Relaxed structures from a DFT study of these cases:
- tricarbonyl(trimethylenemethane)ruthenium adsorbed on a full inhibitor layer of (dimethylamino)trimethylsilane (bound by SiMe3(NMe2) + H* → SiC3H9* + C2H7N; 2.7 per nm²) on amorphous MoO3 with 4.1 OH per nm² (a model of molybdenum's native oxide)
- the reaction O-H* + Ru(tmm)(CO)3 → O-Ru(CO)3(tmm·H)* (Ru(tmm)(CO)3 = tricarbonyl(trimethylenemethane)ruthenium) at a full inhibitor layer of (dimethylamino)trimethylsilane (bound by SiMe3(NMe2) + H* → SiC3H9* + C2H7N; 2.7 per nm²) on amorphous MoO3 with 4.1 OH per nm² (a model of molybdenum's native oxide)
- the reaction Ru(tmm)(CO)3 → Ru(tmm)(CO)2* + CO (Ru(tmm)(CO)3 = tricarbonyl(trimethylenemethane)ruthenium) at a full inhibitor layer of (dimethylamino)trimethylsilane (bound by SiMe3(NMe2) + H* → SiC3H9* + C2H7N; 2.7 per nm²) on amorphous MoO3 with 4.1 OH per nm² (a model of molybdenum's native oxide)
- tricarbonyl(trimethylenemethane)ruthenium adsorbed on a full inhibitor layer of (dimethylamino)trimethylsilane (bound by SiMe3(NMe2) + H* → SiC3H9* + C2H7N; 2.7 per nm²), less one molecule per cell, on amorphous MoO3 with 4.1 OH per nm² (a model of molybdenum's native oxide)
- the reaction O-H* + Ru(tmm)(CO)3 → O-Ru(CO)3(tmm·H)* (Ru(tmm)(CO)3 = tricarbonyl(trimethylenemethane)ruthenium) at a full inhibitor layer of (dimethylamino)trimethylsilane (bound by SiMe3(NMe2) + H* → SiC3H9* + C2H7N; 2.7 per nm²), less one molecule per cell, on amorphous MoO3 with 4.1 OH per nm² (a model of molybdenum's native oxide)
- the reaction Ru(tmm)(CO)3 → Ru(tmm)(CO)2* + CO (Ru(tmm)(CO)3 = tricarbonyl(trimethylenemethane)ruthenium) at a full inhibitor layer of (dimethylamino)trimethylsilane (bound by SiMe3(NMe2) + H* → SiC3H9* + C2H7N; 2.7 per nm²), less one molecule per cell, on amorphous MoO3 with 4.1 OH per nm² (a model of molybdenum's native oxide)

They can include metastable forms and reference structures, such as a clean host or a free molecule. Learned potentials proposed many of the starting structures, and made any amorphous part.

A slab (C19H44Mo24O78RuSi4), relaxed in r2SCAN+rVV10 with the first 43 atoms held:
170
Lattice="13 0 0 -6.5 11.2583 0 0 0 32.5" pbc="T T F"
O -2.151 4.494 6
O -0.95 9.185 7.229
O 8.567 1.091 7.396
Mo -2.117 4.834 7.626
O -1.539 6.527 7.747
O 6.435 5.624 7.984
O 9.152 5.327 8.115
O -0.499 4.087 8.322
O 10.257 3.019 8.43
O 5.813 8.746 8.506
O 2.169 2.164 8.592
O 3.189 4.625 8.637
Mo -1.074 8.255 8.609
O 0.763 7.199 8.722
Mo 8.963 1.84 8.828
O 2.924 8.847 8.979
O 7.749 3.328 9.081
Mo 7.602 5.463 9.164
O -2.623 8.65 9.317
O 4.824 2.537 9.488
Mo 2.947 3.269 9.6
O 0.022 9.267 9.84
O 9.829 0.616 9.915
O -0.38 1.605 9.937
O 7.693 7.056 9.885
Mo 1.635 8.255 9.87
Mo -0.291 3.282 9.985
O -5.095 9.765 10.029
O 7.378 1.193 10.089
Mo 6.277 8.704 10.109
O -2.503 11.09 10.23
Mo 6.331 2.698 10.397
O 1.331 3.843 10.587
O 6.424 4.612 10.554
O -1.199 6.78 10.633
O 5.244 7.024 10.683
O 5.21 9.742 10.908
Mo -3.538 9.984 10.949
O 9.081 5.018 10.977
O -1.529 3.874 11.064
O 2.178 7.141 11.236
O 3.85 4.557 11.278
O 2.118 9.838 11.312
O 3.008 2.071 11.446
Mo 8.988 0.265 11.619
O 9.032 2.463 11.718
Mo 4.917 5.751 11.885
O -2.64 8.644 12.025
O 5.972 2.455 12.053
Mo 9.633 4.049 12.309
Mo -1.499 7.228 12.255
O 7.416 8.218 12.305
O -4.107 10.89 12.351
O 10.295 0.242 12.657
O 7.488 0.5 12.835
O 0.157 7.686 12.814
O 0.75 1.895 12.999
O 6.105 5.092 13.045
O -2.173 5.773 12.954
Mo 2.673 1.682 13.103
O 3.929 6.69 13.086
Mo 1.988 7.009 13.195
O 11.048 3.1 13.504
O 4.498 0.865 13.571
O 8.552 4.423 13.621
O 1.515 5.493 13.738
O 3.096 3.081 13.937
Mo 6.228 1.166 13.977
Mo 7.188 8.376 14.014
O 5.826 9.477 14.247
Mo -0.597 2.225 14.254
O 2.157 8.089 14.532
O 6.606 2.821 14.654
O 6.913 6.785 14.736
O -1.847 7.964 14.659
O 2.065 0.688 14.9
Mo 6.686 4.748 14.947
O -4.408 9.048 14.907
H 2.789 9.393 14.877
O 11.824 0.772 15.073
O 3.311 10.234 15.132
O 6.482 0.165 15.304
O 0.094 3.209 15.435
O 5.165 4.874 15.642
H 0.151 6.596 15.657
O -2.623 10.34 15.936
Mo 4.9 10.117 15.995
H 4.501 2.333 16.139
Mo -2.605 8.436 16.113
H 9.297 1.744 16.229
O 7.755 4.848 16.318
Mo -4.397 10.933 16.334
O 10.377 4.036 16.497
H 1.658 6.219 16.472
O -3.597 6.951 16.535
O 4.894 8.518 16.515
H 1.194 9.676 16.53
O 6.891 10.47 16.484
C 0.59 6.37 16.631
H 2.077 3.862 16.718
H 0.143 5.439 16.976
H 8.198 0.731 17.171
H 5.204 1.12 17.225
C 8.923 1.544 17.236
C 4.771 2.121 17.178
O -1.309 8.307 17.362
H 5.536 2.848 17.453
Mo 9.662 5.208 17.489
C 1.3 9.269 17.535
O 2.286 0.933 17.633
H 8.417 2.449 17.575
H -0.808 2.494 17.555
O -4.003 9.38 17.623
O 4.49 10.968 17.556
H 2.354 9.037 17.708
C 2.244 3.769 17.793
Si 0.252 7.763 17.787
H 6.578 7.709 18.01
H 2.782 4.659 18.124
Si 3.209 2.247 18.158
H 1 10.046 18.242
Si 10.341 1.051 18.326
H 1.266 3.753 18.279
O -2.011 5.876 18.345
C -1.249 2.244 18.522
O 5.172 5.225 18.717
H 7.707 6.632 18.831
O 8.75 4.431 18.863
C 7.184 7.585 18.911
H -1.566 3.183 18.979
Si -4.662 9.026 19.1
H 6.494 10.675 19.125
H -0.479 1.79 19.153
C 6.041 4.779 19.297
O 6.73 1.064 19.577
C 0.335 7.329 19.596
C 7.048 2.143 19.757
H -0.174 6.393 19.818
H 6.5 7.518 19.762
H -2.596 7.878 19.839
C -5.67 10.436 19.786
H 1.414 0.083 19.944
H 1.39 7.232 19.872
H 2.656 10.773 19.866
C 9.847 0.351 19.987
C 3.435 2.001 19.991
H 3.946 1.067 20.233
H -0.093 8.122 20.215
C -3.201 8.705 20.216
H -2.563 9.594 20.224
H 4.023 2.827 20.395
Ru 7.386 3.94 20.388
H -2.629 5.81 20.404
H 2.474 2.016 20.509
H 4.241 11.241 20.496
H 9.371 1.087 20.632
H -2.045 4.191 20.805
H 6.917 10.125 20.751
C -2.578 5.06 21.186
H 8.239 6.608 21.261
H -3.486 8.495 21.251
C 6.128 3.65 21.719
C 9.088 4.703 21.743
C 8.032 5.649 21.718
H 9.638 2.655 21.959
H -1.993 5.477 22.015
C 8.839 3.371 22.107
H 7.299 5.672 22.516
O 5.37 3.505 22.564
H 8.142 3.12 22.897

A slab (C12H38Mo24O75Si4), relaxed in r2SCAN+rVV10 with the first 43 atoms held:
153
Lattice="13 0 0 -6.5 11.2583 0 0 0 27.5" pbc="T T F"
O -2.151 4.494 6
O -0.95 9.185 7.229
O 8.567 1.091 7.396
Mo -2.117 4.834 7.626
O -1.539 6.527 7.747
O 6.435 5.624 7.984
O 9.152 5.327 8.115
O -0.499 4.087 8.322
O 10.257 3.019 8.43
O 5.813 8.746 8.506
O 2.169 2.164 8.592
O 3.189 4.625 8.637
Mo -1.074 8.255 8.609
O 0.763 7.199 8.722
Mo 8.963 1.84 8.828
O 2.924 8.847 8.979
O 7.749 3.328 9.081
Mo 7.602 5.463 9.164
O -2.623 8.65 9.317
O 4.824 2.537 9.488
Mo 2.947 3.269 9.6
O 0.022 9.267 9.84
O 9.829 0.616 9.915
O -0.38 1.605 9.937
O 7.693 7.056 9.885
Mo 1.635 8.255 9.87
Mo -0.291 3.282 9.985
O -5.095 9.765 10.029
O 7.378 1.193 10.089
Mo 6.277 8.704 10.109
O -2.503 11.09 10.23
Mo 6.331 2.698 10.397
O 1.331 3.843 10.587
O 6.424 4.612 10.554
O -1.199 6.78 10.633
O 5.244 7.024 10.683
O 5.21 9.742 10.907
Mo -3.538 9.984 10.949
O 9.081 5.018 10.977
O -1.529 3.874 11.064
O 2.178 7.141 11.236
O 3.85 4.557 11.278
O 2.118 9.838 11.312
O 3.015 2.064 11.464
Mo 8.999 0.259 11.624
O 9.047 2.455 11.694
Mo 4.915 5.753 11.888
O -2.693 8.603 11.987
O 5.977 2.453 12.053
Mo 9.667 4.032 12.274
Mo -1.497 7.24 12.258
O 7.263 8.265 12.319
O -4.095 10.887 12.358
O 10.304 0.223 12.663
O 0.174 7.735 12.763
O 7.511 0.508 12.855
O -2.142 5.767 12.949
O 0.791 1.886 13.039
Mo 2.715 1.664 13.125
O 6.087 5.068 13.087
O 3.923 6.683 13.076
Mo 1.978 7.092 13.208
O 11.111 3.067 13.434
O 4.521 0.829 13.57
O 8.612 4.404 13.61
O 3.152 3.076 13.931
O 1.496 5.626 13.88
Mo 6.242 1.172 13.986
Mo 7.142 8.384 14.048
Mo -0.556 2.244 14.266
O -1.785 8.081 14.48
O 2.205 8.249 14.459
O 5.744 9.367 14.454
O 6.564 2.843 14.645
O 7.025 6.74 14.747
O -4.424 9.113 14.802
Mo 6.752 4.762 14.926
H 2.871 9.573 14.941
O 2.132 0.69 14.986
O 11.941 0.78 15.076
O 6.496 0.219 15.346
O 3.357 10.389 15.27
O 0.123 3.299 15.423
H -0.662 4.807 15.695
O 5.349 4.916 15.816
O -1.316 5.495 15.951
Mo -2.491 8.344 16.019
O -2.566 10.267 15.951
O 10.258 3.227 16.123
H 1.213 6.597 16.144
O 8.029 4.717 16.175
O -3.488 6.865 16.202
Mo 4.918 10.257 16.206
H 3.254 3.358 16.319
Mo -4.321 10.845 16.359
Mo 10.027 4.857 16.568
O 6.92 10.477 16.558
H 1.341 9.89 16.727
O 4.775 8.711 16.842
C 1.268 6.6 17.231
O -1.165 8.155 17.235
H 5.448 1.169 17.302
H 1.85 3.607 17.346
C 2.932 3.468 17.356
H 6.568 7.18 17.372
H 8.719 1.802 17.453
H 2.324 6.666 17.509
O -4.002 9.103 17.453
H 0.873 5.649 17.589
O 11.006 0.021 17.651
O 2.49 0.712 17.743
H -0.814 2.795 17.732
H 3.395 4.377 17.745
C 1.187 9.643 17.777
Si 0.346 8.008 17.992
H 0.599 10.45 18.216
C 5.166 1.52 18.298
O 10.102 4.883 18.261
H 7.616 6.074 18.266
C 7.08 7.021 18.321
H 2.165 9.621 18.268
Si 3.379 2.009 18.389
C 8.954 1.786 18.517
H 5.807 2.37 18.547
C -0.904 2.363 18.729
Si 10.678 1.17 18.84
Si -4.782 8.42 18.773
H 0.014 1.809 18.942
H 8.834 2.798 18.909
H 5.383 0.716 19.006
H 8.237 1.134 19.019
H 6.307 6.929 19.091
H 6.353 10.036 19.088
H -2.834 7.05 19.436
H -1.002 3.175 19.452
C 7.251 9.761 19.64
C 0.052 7.656 19.793
H -5.157 10.664 19.799
H -0.531 6.746 19.94
C -3.447 7.814 19.914
C 2.838 2.181 20.159
H 1.79 2.473 20.244
H -2.799 8.632 20.237
H 1.026 7.508 20.27
H -0.451 8.473 20.311
C 10.695 0.303 20.49
H 3.566 10.669 20.475
H 3.438 2.955 20.646
H 6.936 9.388 20.62
H 2.984 1.254 20.717
H 11.698 0.011 20.803
H -3.894 7.366 20.806
H 10.286 0.978 21.248

A slab (C19H44Mo24O78RuSi4), relaxed in r2SCAN+rVV10 with the first 43 atoms held:
170
Lattice="13 0 0 -6.5 11.2583 0 0 0 32.5" pbc="T T F"
O -2.151 4.494 6
O -0.95 9.185 7.229
O 8.567 1.091 7.396
Mo -2.117 4.834 7.626
O -1.539 6.527 7.747
O 6.435 5.624 7.984
O 9.152 5.327 8.115
O -0.499 4.087 8.322
O 10.257 3.019 8.43
O 5.813 8.746 8.506
O 2.169 2.164 8.592
O 3.189 4.625 8.637
Mo -1.074 8.255 8.609
O 0.763 7.199 8.722
Mo 8.963 1.84 8.828
O 2.924 8.847 8.979
O 7.749 3.328 9.081
Mo 7.602 5.463 9.164
O -2.623 8.65 9.317
O 4.824 2.537 9.488
Mo 2.947 3.269 9.6
O 0.022 9.267 9.84
O 9.829 0.616 9.915
O -0.38 1.605 9.937
O 7.693 7.056 9.885
Mo 1.635 8.255 9.87
Mo -0.291 3.282 9.985
O -5.095 9.765 10.029
O 7.378 1.193 10.089
Mo 6.277 8.704 10.109
O -2.503 11.09 10.23
Mo 6.331 2.698 10.397
O 1.331 3.843 10.587
O 6.424 4.612 10.554
O -1.199 6.78 10.633
O 5.244 7.024 10.683
O 5.21 9.742 10.908
Mo -3.538 9.984 10.949
O 9.081 5.018 10.977
O -1.529 3.874 11.064
O 2.178 7.141 11.236
O 3.85 4.557 11.278
O 2.118 9.838 11.312
O 3.005 2.061 11.457
Mo 9.015 0.258 11.624
O 9.071 2.452 11.703
Mo 4.914 5.753 11.888
O -2.665 8.62 12.005
O 5.989 2.46 12.057
Mo 9.652 4.043 12.292
Mo -1.501 7.225 12.258
O 7.355 8.229 12.269
O -4.105 10.904 12.346
O 10.326 0.212 12.653
O 0.163 7.714 12.776
O 7.539 0.523 12.864
O -2.15 5.742 12.94
Mo 2.757 1.694 13.134
O 6.093 5.083 13.068
O 3.921 6.687 13.083
O 0.862 2.06 13.185
Mo 1.981 7.06 13.202
O 4.562 0.788 13.537
O 11.085 3.098 13.506
O 8.568 4.391 13.612
O 1.497 5.57 13.818
O 3.324 3.081 13.901
Mo 6.26 1.167 13.991
Mo 7.215 8.362 13.991
O 5.824 9.391 14.336
Mo -0.56 2.342 14.359
O -1.819 7.893 14.517
O 2.173 8.194 14.483
O 6.532 2.845 14.676
O 7.042 6.749 14.716
O -4.336 9.035 14.778
O 2.244 0.66 14.946
Mo 6.719 4.757 14.938
H 2.86 9.532 14.904
O 11.969 0.802 15.027
O 3.385 10.343 15.191
O 6.529 0.206 15.343
O -0.075 3.359 15.646
O 5.259 4.985 15.717
O -2.473 10.17 15.914
H 0.898 6.21 16.028
Mo -2.45 8.258 16.065
Mo 4.974 10.19 16.073
H 3.47 3.201 16.209
O 7.881 4.776 16.272
Mo -4.248 10.784 16.292
O 10.001 3.314 16.439
O -3.352 6.696 16.432
O -6.001 10.422 16.456
O 4.822 8.642 16.7
H 2.384 6.702 16.828
H 1.384 9.767 16.821
H -0.802 4.632 16.854
C 1.34 6.427 17
H 1.987 3.45 17.117
C 3.068 3.331 17.215
Mo 9.773 4.823 17.169
H 6.899 7.259 17.227
O -1.06 8.073 17.182
H 5.414 0.763 17.316
H 8.642 1.111 17.294
O -1.39 5.177 17.416
O -3.937 9.063 17.397
O 4.619 11.208 17.524
H 3.488 4.259 17.607
H 1.317 5.506 17.583
O 2.547 0.624 17.696
C 1.302 9.398 17.845
Si 0.45 7.759 17.925
C 5.232 1.348 18.22
H 5.906 2.209 18.196
Si 3.468 1.912 18.319
H -0.971 2.586 18.273
C 7.064 7.222 18.304
H 2.308 9.312 18.264
C 8.81 1.313 18.354
H 0.749 10.142 18.42
H 8.676 2.38 18.527
H 7.362 6.205 18.561
O 9.219 4.613 18.801
H 6.11 7.426 18.788
Si -4.695 8.519 18.795
Si 10.512 0.749 18.872
H 8.047 0.779 18.92
H 6.708 10.423 19.003
H 5.501 0.732 19.082
C 11.757 2.086 19.205
O 3.693 6.82 19.535
H -2.744 7.124 19.526
H -0.34 1.643 19.633
C -5.542 9.95 19.637
H -0.446 6.317 19.71
C 0.129 7.243 19.675
C -3.235 8.043 19.847
H -2.511 8.858 19.752
H -1.629 2.835 19.9
C 4.084 5.815 19.86
H 4.432 9.791 19.888
H -4.829 10.714 19.948
C 2.914 2.174 20.07
H 1.863 2.465 20.126
H 6.825 2.501 20.185
H 1.092 7.049 20.155
C 3.96 10.716 20.229
H -0.391 7.996 20.267
H 3.507 2.979 20.51
H 6.958 9.569 20.531
H 2.937 10.478 20.525
H 3.062 1.283 20.684
H 9.074 1.665 20.79
H -3.483 7.943 20.903
C 6.874 3.165 21.037
Ru 8.669 4.526 20.992
C 7.651 6.093 21.11
H 4.501 11.045 21.119
H 5.952 3.657 21.319
O 6.953 6.96 21.423
C 9.108 2.387 21.591
C -2.689 5.256 21.573
C 7.868 2.934 22.033
O -1.739 5.652 22.089
H 9.915 2.275 22.304
C 8.019 4.007 22.978
H 7.135 4.541 23.305
H 8.82 3.946 23.705

A slab (C18H44Mo24O77RuSi4), relaxed in r2SCAN+rVV10 with the first 43 atoms held:
168
Lattice="13 0 0 -6.5 11.2583 0 0 0 32.5" pbc="T T F"
O -2.151 4.494 6
O -0.95 9.185 7.229
O 8.567 1.091 7.396
Mo -2.117 4.834 7.626
O -1.539 6.527 7.747
O 6.435 5.624 7.984
O 9.152 5.327 8.115
O -0.499 4.087 8.322
O 10.257 3.019 8.43
O 5.813 8.746 8.506
O 2.169 2.164 8.592
O 3.189 4.625 8.637
Mo -1.074 8.255 8.609
O 0.763 7.199 8.722
Mo 8.963 1.84 8.828
O 2.924 8.847 8.979
O 7.749 3.328 9.081
Mo 7.602 5.463 9.164
O -2.623 8.65 9.317
O 4.824 2.537 9.488
Mo 2.947 3.269 9.6
O 0.022 9.267 9.84
O 9.829 0.616 9.915
O -0.38 1.605 9.937
O 7.693 7.056 9.885
Mo 1.635 8.255 9.87
Mo -0.291 3.282 9.985
O -5.095 9.765 10.029
O 7.378 1.193 10.089
Mo 6.277 8.704 10.109
O -2.503 11.09 10.23
Mo 6.331 2.698 10.397
O 1.331 3.843 10.587
O 6.424 4.612 10.554
O -1.199 6.78 10.633
O 5.244 7.024 10.683
O 5.21 9.742 10.908
Mo -3.538 9.984 10.949
O 9.081 5.018 10.977
O -1.529 3.874 11.064
O 2.178 7.141 11.236
O 3.85 4.557 11.278
O 2.118 9.838 11.312
O 3.004 2.063 11.461
Mo 9.015 0.258 11.625
O 9.07 2.452 11.704
Mo 4.914 5.753 11.888
O -2.664 8.62 12.007
O 5.99 2.458 12.057
Mo 9.651 4.043 12.292
Mo -1.501 7.225 12.258
O 7.358 8.224 12.268
O -4.106 10.903 12.345
O 10.327 0.211 12.651
O 0.162 7.715 12.778
O 7.54 0.523 12.866
O -2.149 5.741 12.939
Mo 2.757 1.694 13.138
O 6.094 5.086 13.068
O 3.922 6.687 13.083
O 0.861 2.055 13.19
Mo 1.982 7.057 13.199
O 4.561 0.789 13.535
O 11.084 3.095 13.505
O 8.569 4.393 13.613
O 1.495 5.564 13.808
O 3.32 3.082 13.904
Mo 6.259 1.171 13.988
Mo 7.219 8.36 13.991
O 5.832 9.396 14.331
Mo -0.562 2.343 14.362
O -1.823 7.884 14.527
O 2.172 8.187 14.484
O 6.53 2.847 14.673
O 7.044 6.749 14.722
O -4.334 9.038 14.776
Mo 6.719 4.76 14.941
H 2.874 9.522 14.896
O 2.252 0.656 14.952
O 11.967 0.805 15.033
O 3.396 10.334 15.182
O 6.525 0.212 15.343
O -0.079 3.364 15.646
O 5.257 4.984 15.716
O -2.471 10.157 15.935
H 0.881 6.211 15.997
Mo -2.461 8.241 16.075
Mo 4.981 10.187 16.073
H 3.466 3.226 16.218
O 7.877 4.766 16.277
Mo -4.241 10.779 16.296
O 9.996 3.296 16.438
O -3.359 6.676 16.434
O -5.999 10.43 16.458
O 4.839 8.635 16.691
H 1.344 9.755 16.714
H 2.375 6.676 16.799
H -0.804 4.622 16.851
C 1.326 6.419 16.969
H 1.969 3.44 17.112
C 3.051 3.341 17.22
Mo 9.772 4.804 17.173
O -1.075 8.052 17.198
H 5.446 0.835 17.309
H 8.634 1.107 17.303
H 6.828 7.256 17.301
O -1.395 5.161 17.419
O -3.961 9.04 17.391
O 4.61 11.195 17.526
H 3.447 4.275 17.625
H 1.287 5.5 17.552
O 2.562 0.619 17.7
C 1.284 9.416 17.748
Si 0.462 7.767 17.892
C 5.241 1.393 18.225
H 5.899 2.266 18.229
H 2.297 9.367 18.157
Si 3.466 1.922 18.318
H -0.974 2.571 18.28
H 0.722 10.166 18.306
C 8.804 1.304 18.364
C 7.057 7.196 18.365
H 8.671 2.37 18.541
H 7.396 6.182 18.576
O 9.222 4.59 18.807
Si -4.69 8.502 18.809
Si 10.505 0.735 18.876
H 8.041 0.769 18.929
H 6.126 7.355 18.912
H 6.724 10.412 19.021
H 5.512 0.76 19.073
C 11.758 2.065 19.21
H -2.722 7.107 19.501
H -0.338 1.616 19.628
H -0.343 6.355 19.747
C 0.221 7.284 19.665
H -2.476 8.841 19.704
C -5.519 9.943 19.651
C -3.201 8.031 19.826
H -1.619 2.811 19.912
H 4.477 9.796 19.912
H -4.799 10.709 19.943
C 2.906 2.184 20.068
H 1.843 2.43 20.121
H 1.211 7.106 20.099
C 3.95 10.699 20.23
H 6.812 2.513 20.255
H -0.274 8.045 20.268
H 3.46 3.023 20.497
H 2.925 10.416 20.478
H 6.991 9.575 20.557
H 3.093 1.312 20.697
H 9.053 1.631 20.794
H -3.42 7.942 20.89
Ru 8.726 4.502 21.01
C 6.901 3.18 21.102
H 4.431 11.052 21.144
C 7.752 6.095 21.163
H 5.998 3.689 21.415
C -2.602 5.196 21.545
O 7.093 6.98 21.504
C 9.128 2.349 21.596
O -1.628 5.574 22.028
C 7.917 2.927 22.071
H 9.952 2.217 22.286
C 8.118 3.994 23.012
H 7.256 4.549 23.365
H 8.937 3.913 23.717

A slab (C16H36Mo24O78RuSi3), relaxed in r2SCAN+rVV10 with the first 43 atoms held:
158
Lattice="13 0 0 -6.5 11.2583 0 0 0 30" pbc="T T F"
O -2.151 4.494 6
O -0.95 9.185 7.229
O 8.567 1.091 7.396
Mo -2.117 4.834 7.626
O -1.539 6.527 7.747
O 6.435 5.624 7.984
O 9.152 5.327 8.115
O -0.499 4.087 8.322
O 10.257 3.019 8.43
O 5.813 8.746 8.506
O 2.169 2.164 8.592
O 3.189 4.625 8.637
Mo -1.074 8.255 8.609
O 0.763 7.199 8.722
Mo 8.963 1.84 8.828
O 2.924 8.847 8.979
O 7.749 3.328 9.081
Mo 7.602 5.463 9.164
O -2.623 8.65 9.317
O 4.824 2.537 9.488
Mo 2.947 3.269 9.6
O 0.022 9.267 9.84
O 9.829 0.616 9.915
O -0.38 1.605 9.937
O 7.693 7.056 9.885
Mo 1.635 8.255 9.87
Mo -0.291 3.282 9.985
O -5.095 9.765 10.029
O 7.378 1.193 10.089
Mo 6.277 8.704 10.109
O -2.503 11.09 10.23
Mo 6.331 2.698 10.397
O 1.331 3.843 10.587
O 6.424 4.612 10.554
O -1.199 6.78 10.633
O 5.244 7.024 10.683
O 5.21 9.742 10.908
Mo -3.538 9.984 10.949
O 9.081 5.018 10.977
O -1.529 3.874 11.064
O 2.178 7.141 11.236
O 3.85 4.557 11.278
O 2.118 9.838 11.312
O 3.016 2.057 11.486
Mo 8.995 0.26 11.617
O 9.039 2.465 11.716
Mo 4.916 5.752 11.886
O 5.957 2.434 12.049
O -2.684 8.612 11.988
Mo 9.677 4.041 12.276
Mo -1.492 7.248 12.254
O 7.295 8.261 12.297
O -4.087 10.887 12.359
O 10.316 0.238 12.632
O 0.173 7.727 12.781
O 7.503 0.501 12.853
O 0.79 1.964 13.03
O -2.143 5.788 12.962
O 6.119 5.075 13.057
O 3.924 6.662 13.084
Mo 2.703 1.688 13.158
Mo 1.971 7.047 13.213
O 11.115 3.118 13.457
O 8.637 4.445 13.618
O 4.529 0.796 13.658
O 3.195 3.1 13.922
O 1.488 5.567 13.852
Mo 6.274 1.189 14.006
Mo 7.161 8.395 14.022
Mo -0.555 2.274 14.275
O 5.759 9.378 14.389
O -1.824 8.163 14.484
O 2.198 8.175 14.484
O 6.674 2.859 14.598
O 7.017 6.757 14.727
O -4.383 9.062 14.811
H 2.812 9.579 14.849
Mo 6.789 4.778 14.892
O 2.048 0.734 14.951
O 11.893 0.791 15.012
O 3.298 10.42 15.094
H -2.332 10.882 15.058
O 6.566 0.241 15.362
O 0.103 3.286 15.48
O 5.354 4.892 15.732
H -0.668 4.811 15.826
O -2.576 10.476 15.913
Mo -2.63 8.389 15.977
O -1.327 5.49 16.092
Mo 4.807 10.275 16.121
O 10.259 3.189 16.198
O 8.032 4.742 16.185
O -3.489 6.878 16.245
Mo -4.512 11.009 16.448
O 4.546 2.175 16.511
Mo 10.006 4.813 16.639
O 6.754 10.492 16.557
O 4.625 8.709 16.69
H 1.341 9.913 16.733
H 3.186 5.611 16.853
H 1.723 8.205 17.015
O -1.313 8.346 17.209
H 8.577 1.865 17.301
H 6.516 7.561 17.263
C 4.299 2.801 17.44
O -3.977 9.298 17.43
H 1.451 3.989 17.483
C 1.404 9.133 17.493
O 4.296 11.256 17.556
O 2.15 0.854 17.7
C 3.398 5.766 17.904
H 5.592 0.004 18.145
H -1.04 2.665 18.084
H 7.51 6.35 18.082
H 4.076 6.576 18.137
C 7.018 7.316 18.197
H 2.182 9.414 18.208
O 9.999 4.84 18.328
C 8.641 1.655 18.369
Si -0.209 8.917 18.365
C 1.699 4.174 18.521
H 7.865 0.929 18.62
Si 10.312 0.989 18.832
Si -4.782 8.614 18.763
H 8.432 2.581 18.91
C 2.436 5.348 18.869
C 11.701 2.2 19.037
Ru 3.869 3.838 18.98
H 6.244 7.202 18.962
C -0.925 10.529 18.955
H 6.546 10.425 19.119
H -0.104 6.614 19.22
H 1.038 3.735 19.257
H -2.878 7.127 19.343
H -1.959 10.421 19.286
H -0.413 1.676 19.407
C 5.669 4.199 19.517
H -1.559 2.992 19.741
C -0.057 7.607 19.675
C -5.636 9.984 19.69
H -0.348 10.929 19.794
O 6.734 4.421 19.876
C -3.519 7.832 19.873
H -4.945 10.781 19.969
C 3.568 2.341 20.124
C 2.872 5.403 20.233
H 0.922 7.694 20.155
H 2.927 10.373 20.208
C 3.664 11.167 20.343
H -0.823 7.665 20.445
H -2.9 8.573 20.381
H 3.53 6.21 20.534
H -4.051 7.259 20.639
H 6.948 9.563 20.611
H 4.617 10.71 20.615
O 3.327 1.447 20.8
H 2.222 5.007 21.004
H 9.835 0.519 21.19
